Relaxed surfaces of Ge7Se7Hf6 (I4/mmm)

Miller indices refer to the conventional cell with roughly a = 3.7 Å, c = 56.4 Å. A slab's termination, or an adsorbate's site, needn't be the most stable one. Unless it was free, the lattice is the bulk crystal's, which may come from another functional.

A (001) slab (7 Ge, 6 Hf and 7 Se atoms), relaxed in r2SCAN+rVV10 with the first 12 atoms held:
20
Lattice="3.6869 0 0 0 3.6869 0 0 0 41.2053" pbc="T T F"
Hf 0 0 12.75
Se 1.843 1.843 13.724
Se 0 0 15.706
Hf 1.843 1.843 16.677
Ge 1.843 0 18.818
Ge 0 1.843 18.818
Hf 0 0 20.93
Se 1.843 1.843 21.961
Se 0 0 24.706
Ge 1.843 1.843 24.706
Se 1.843 1.843 27.45
Hf 0 0 28.482
Se 0 0 7.382
Hf 1.843 1.843 8.485
Ge 1.843 0 10.605
Ge 0 1.843 10.605
Ge 1.843 0 30.601
Ge 0 1.843 30.601
Hf 1.843 1.843 32.722
Se 0 0 33.82
